Relaxed crystal structures

Hg3Te2Se (C2), relaxed in r2SCAN+rVV10:
{"group": "C2", "cell": {"a": 7.712, "b": 4.542, "c": 10.087, "beta": 91.08}, "sites": [["Hg", "2a", 0, 0.33, 0], ["Hg", "4c", 0.3439, 0.3273, 0.3421], ["Se", "2b", 0, 0.4767, 0.5], ["Te", "4c", 0.7338, 0.246, 0.1712]]}

Hg2TeSe (Pmn21), relaxed in r2SCAN+rVV10:
{"group": "Pmn2_1", "cell": {"a": 6.801, "b": 7.66, "c": 4.574}, "sites": [["Hg", "2a", 0, 0.3675, 0.2581], ["Hg", "2a", 0, 0.8491, 0.25], ["Te", "2a", 0, 0.1077, 0.6456], ["Se", "2a", 0, 0.6039, 0.8805]]}

Hg3Te2Se (C2), relaxed in r2SCANh:
{"group": "C2", "cell": {"a": 7.901, "b": 4.674, "c": 10.18, "beta": 91.6}, "sites": [["Hg", "2a", 0, 0.315, 0], ["Hg", "4c", 0.3602, 0.3584, 0.3404], ["Se", "2b", 0, 0.5183, 0.5], ["Te", "4c", 0.7442, 0.2482, 0.1691]]}

Hg11Cd15Te20Se6 (R3m), relaxed in r2SCAN+rVV10:
{"group": "R3m", "cell": {"a": 13.606, "c": 33.195}, "sites": [["Hg", "3a", 0, 0, 0.3333], ["Hg", "3a", 0, 0, 0.6706], ["Hg", "9b", -0.14, 0.14, 0.1136], ["Hg", "18c", 0.3179, -0.0068, -0.0121], ["Cd", "9b", 0.1036, -0.1036, 0.8885], ["Cd", "9b", 0.1183, -0.1183, 0.2174], ["Cd", "9b", -0.1148, 0.1148, 0.7795], ["Cd", "9b", -0.1127, 0.1127, 0.4472], ["Cd", "9b", 0.112, -0.112, 0.5499], ["Te", "3a", 0, 0, 0.4177], ["Te", "3a", 0, 0, 0.7542], ["Te", "9b", -0.1143, 0.1143, 0.1947], ["Te", "9b", 0.0919, -0.0919, 0.9727], ["Te", "9b", 0.1111, -0.1111, 0.302], ["Te", "9b", 0.1087, -0.1087, 0.6347], ["Te", "18c", 0.3346, -0.006, 0.0774], ["Se", "9b", -0.1117, 0.1117, 0.8596], ["Se", "9b", -0.1079, 0.1079, 0.5263]]}

AgHg11Cd15Te20Se6 (R3m), no spin, relaxed in r2SCAN+rVV10:
{"group": "R3m", "cell": {"a": 13.748, "c": 33.386}, "sites": [["Ag", "3a", 0, 0, 0.9825], ["Hg", "3a", 0, 0, 0.3328], ["Hg", "3a", 0, 0, 0.6692], ["Hg", "9b", -0.1397, 0.1397, 0.1141], ["Hg", "18c", 0.3343, 0.0019, -0.0067], ["Cd", "9b", 0.1053, -0.1053, 0.8857], ["Cd", "9b", 0.1189, -0.1189, 0.2173], ["Cd", "9b", -0.1127, 0.1127, 0.7808], ["Cd", "9b", -0.1108, 0.1108, 0.4485], ["Cd", "9b", 0.1124, -0.1124, 0.5493], ["Te", "3a", 0, 0, 0.4175], ["Te", "3a", 0, 0, 0.7533], ["Te", "9b", -0.1124, 0.1124, 0.1942], ["Te", "9b", 0.1104, -0.1104, 0.97], ["Te", "9b", 0.1101, -0.1101, 0.3017], ["Te", "9b", 0.1086, -0.1086, 0.6344], ["Te", "18c", 0.3358, -0.0063, 0.08], ["Se", "9b", -0.1111, 0.1111, 0.8604], ["Se", "9b", -0.1076, 0.1076, 0.5273]]}

Cd9Te7Se2 (F-43m), relaxed in r2SCAN+rVV10:
{"group": "F-43m", "cell": {"a": 19.261}, "sites": [["Cd", "4b", 0.5, 0.5, 0.5], ["Cd", "48h", 0.1659, 0.1659, 0.0103], ["Cd", "24f", 0.3237, 0, 0], ["Cd", "16e", 0.3239, 0.3239, 0.3239], ["Cd", "16e", 0.6662, 0.6662, 0.6662], ["Te", "16e", 0.0763, 0.0763, 0.0763], ["Te", "16e", 0.4139, 0.4139, 0.4139], ["Te", "4d", 0.75, 0.75, 0.75], ["Te", "48h", 0.0849, 0.0849, 0.7537], ["Se", "24g", 0.0861, 0.25, 0.25]]}

Cd27Te19Se8 (F-43m), relaxed in r2SCAN+rVV10:
{"group": "F-43m", "cell": {"a": 19.209}, "sites": [["Cd", "4b", 0.5, 0.5, 0.5], ["Cd", "48h", 0.1574, 0.1574, 0.0085], ["Cd", "24f", 0.3301, 0, 0], ["Cd", "16e", 0.3296, 0.3296, 0.3296], ["Cd", "16e", 0.6662, 0.6662, 0.6662], ["Se", "16e", 0.0744, 0.0744, 0.0744], ["Se", "16e", 0.4191, 0.4191, 0.4191], ["Te", "4d", 0.75, 0.75, 0.75], ["Te", "48h", 0.0831, 0.0831, 0.7528], ["Te", "24g", 0.0784, 0.25, 0.25]]}

Cd27Te23Se4 (F-43m), relaxed in r2SCAN+rVV10:
{"group": "F-43m", "cell": {"a": 19.357}, "sites": [["Cd", "4b", 0.5, 0.5, 0.5], ["Cd", "48h", 0.1607, 0.1607, 0.0053], ["Cd", "24f", 0.3301, 0, 0], ["Cd", "16e", 0.3304, 0.3304, 0.3304], ["Cd", "16e", 0.6665, 0.6665, 0.6665], ["Te", "16e", 0.0721, 0.0721, 0.0721], ["Se", "16e", 0.4195, 0.4195, 0.4195], ["Te", "4d", 0.75, 0.75, 0.75], ["Te", "48h", 0.0836, 0.0836, 0.7509], ["Te", "24g", 0.0797, 0.25, 0.25]]}

Cd9Te7Se2 (P-4m2), relaxed in r2SCAN+rVV10:
{"group": "P-4m2", "cell": {"a": 13.61, "c": 12.807}, "sites": [["Cd", "1b", 0.5, 0.5, 0], ["Cd", "4j", 0.3201, 0, 0.0067], ["Cd", "4h", 0.3157, 0.3157, 0], ["Cd", "1d", 0, 0, 0.5], ["Cd", "4j", 0.3316, 0, 0.4936], ["Cd", "4i", 0.3328, 0.3328, 0.5], ["Cd", "8l", 0.1602, 0.1663, 0.2338], ["Cd", "4k", 0.1481, 0.5, 0.2569], ["Cd", "4k", 0.1655, 0.5, 0.7687], ["Cd", "2f", 0.5, 0.5, 0.2557], ["Te", "4j", 0.1467, 0, 0.8973], ["Te", "2g", 0, 0.5, 0.1066], ["Se", "8l", 0.3317, 0.1641, 0.1254], ["Te", "4k", 0.3256, 0.5, 0.1212], ["Te", "4j", 0.1655, 0, 0.3672], ["Te", "2g", 0, 0.5, 0.6353], ["Te", "8l", 0.3289, 0.1653, 0.6275], ["Te", "4k", 0.3278, 0.5, 0.6293]]}

HgCd35Te28Se8 (P-4m2), relaxed in r2SCAN+rVV10:
{"group": "P-4m2", "cell": {"a": 13.617, "c": 12.795}, "sites": [["Hg", "1b", 0.5, 0.5, 0], ["Cd", "4j", 0.3201, 0, 0.0069], ["Cd", "4h", 0.3156, 0.3156, 0], ["Cd", "1d", 0, 0, 0.5], ["Cd", "4j", 0.3314, 0, 0.4935], ["Cd", "4i", 0.3336, 0.3336, 0.5], ["Cd", "8l", 0.1603, 0.1663, 0.2337], ["Cd", "4k", 0.1471, 0.5, 0.2583], ["Cd", "4k", 0.1653, 0.5, 0.7688], ["Cd", "2f", 0.5, 0.5, 0.2531], ["Te", "4j", 0.1469, 0, 0.8973], ["Te", "2g", 0, 0.5, 0.1066], ["Se", "8l", 0.3317, 0.164, 0.1256], ["Te", "4k", 0.3234, 0.5, 0.1212], ["Te", "4j", 0.1653, 0, 0.367], ["Te", "2g", 0, 0.5, 0.6351], ["Te", "8l", 0.3287, 0.1655, 0.627], ["Te", "4k", 0.3285, 0.5, 0.6304]]}

Hg5Cd31Te28Se8 (P-4m2), relaxed in r2SCAN+rVV10:
{"group": "P-4m2", "cell": {"a": 13.619, "c": 12.799}, "sites": [["Hg", "1b", 0.5, 0.5, 0], ["Hg", "4j", 0.3146, 0, -0.0016], ["Cd", "4h", 0.3157, 0.3157, 0], ["Cd", "1d", 0, 0, 0.5], ["Cd", "4j", 0.3326, 0, 0.494], ["Cd", "4i", 0.3336, 0.3336, 0.5], ["Cd", "8l", 0.1631, 0.1661, 0.2352], ["Cd", "4k", 0.147, 0.5, 0.2567], ["Cd", "4k", 0.1652, 0.5, 0.7698], ["Cd", "2f", 0.5, 0.5, 0.2538], ["Te", "4j", 0.1417, 0, 0.8931], ["Te", "2g", 0, 0.5, 0.1051], ["Se", "8l", 0.3317, 0.1639, 0.1248], ["Te", "4k", 0.3238, 0.5, 0.1213], ["Te", "4j", 0.166, 0, 0.3684], ["Te", "2g", 0, 0.5, 0.6357], ["Te", "8l", 0.3293, 0.1655, 0.6274], ["Te", "4k", 0.3281, 0.5, 0.6303]]}

HgCd35Te24Se12 (P-4m2), relaxed in r2SCAN+rVV10:
{"group": "P-4m2", "cell": {"a": 13.506, "c": 12.709}, "sites": [["Hg", "1b", 0.5, 0.5, 0], ["Cd", "4j", 0.3163, 0, 0.0024], ["Cd", "4h", 0.3118, 0.3118, 0], ["Cd", "1d", 0, 0, 0.5], ["Cd", "4j", 0.3236, 0, 0.4857], ["Cd", "4i", 0.3348, 0.3348, 0.5], ["Cd", "8l", 0.1589, 0.1569, 0.244], ["Cd", "4k", 0.1459, 0.5, 0.2619], ["Cd", "4k", 0.1634, 0.5, 0.7719], ["Cd", "2f", 0.5, 0.5, 0.2479], ["Te", "4j", 0.1418, 0, 0.8918], ["Te", "2g", 0, 0.5, 0.1068], ["Se", "8l", 0.3278, 0.1605, 0.1282], ["Te", "4k", 0.3193, 0.5, 0.1177], ["Se", "4j", 0.16, 0, 0.3737], ["Te", "2g", 0, 0.5, 0.6346], ["Te", "8l", 0.3263, 0.1639, 0.624], ["Te", "4k", 0.3286, 0.5, 0.6335]]}

AgHgCd35Te24Se12 (P-4m2), no spin, relaxed in r2SCAN+rVV10:
{"group": "P-4m2", "cell": {"a": 13.571, "c": 12.745}, "sites": [["Ag", "1a", 0, 0, 0], ["Hg", "1b", 0.5, 0.5, 0], ["Cd", "4j", 0.3297, 0, 0.0216], ["Cd", "4h", 0.3227, 0.3227, 0], ["Cd", "1d", 0, 0, 0.5], ["Cd", "4j", 0.3307, 0, 0.4893], ["Cd", "4i", 0.3434, 0.3434, 0.5], ["Cd", "8l", 0.1684, 0.1728, 0.2399], ["Cd", "4k", 0.1469, 0.5, 0.258], ["Cd", "4k", 0.179, 0.5, 0.754], ["Cd", "2f", 0.5, 0.5, 0.258], ["Te", "4j", 0.1709, 0, 0.8851], ["Te", "2g", 0, 0.5, 0.1066], ["Se", "8l", 0.3362, 0.1702, 0.1291], ["Te", "4k", 0.3213, 0.5, 0.1313], ["Te", "4j", 0.1634, 0, 0.3633], ["Te", "2g", 0, 0.5, 0.6384], ["Te", "8l", 0.3327, 0.1685, 0.6188], ["Se", "4k", 0.3376, 0.5, 0.6265]]}

Cd9Te7Se2 (F222), relaxed in r2SCAN+rVV10:
{"group": "F222", "cell": {"a": 19.288, "b": 19.244, "c": 6.431}, "sites": [["Cd", "4c", 0.25, 0.25, 0.25], ["Cd", "8j", 0.5832, 0.25, 0.25], ["Cd", "8i", 0.25, 0.5757, 0.25], ["Cd", "16k", 0.0876, 0.079, 0.2612], ["Te", "4a", 0, 0, 0], ["Se", "8e", 0.331, 0, 0], ["Te", "8f", 0, 0.3358, 0], ["Te", "16k", 0.1676, 0.1637, -0.0013]]}

Cd9Te7Se2 (Cmc21), relaxed in r2SCAN+rVV10:
{"group": "Cmc2_1", "cell": {"a": 13.614, "b": 23.565, "c": 7.439}, "sites": [["Cd", "4a", 0, 0.1106, 0.015], ["Cd", "4a", 0, 0.4495, 0.0155], ["Cd", "4a", 0, 0.783, -0.0114], ["Cd", "8b", 0.341, 0.1078, -0.009], ["Cd", "8b", 0.3406, 0.4422, -0.0096], ["Cd", "8b", 0.3335, 0.7783, -0.0096], ["Se", "4a", 0, 0.1107, 0.3713], ["Se", "4a", 0, 0.4465, 0.3738], ["Te", "4a", 0, 0.7798, 0.3673], ["Te", "8b", 0.3354, 0.1084, 0.3711], ["Te", "8b", 0.3342, 0.4445, 0.3702], ["Te", "8b", 0.3356, 0.7786, 0.3688]]}
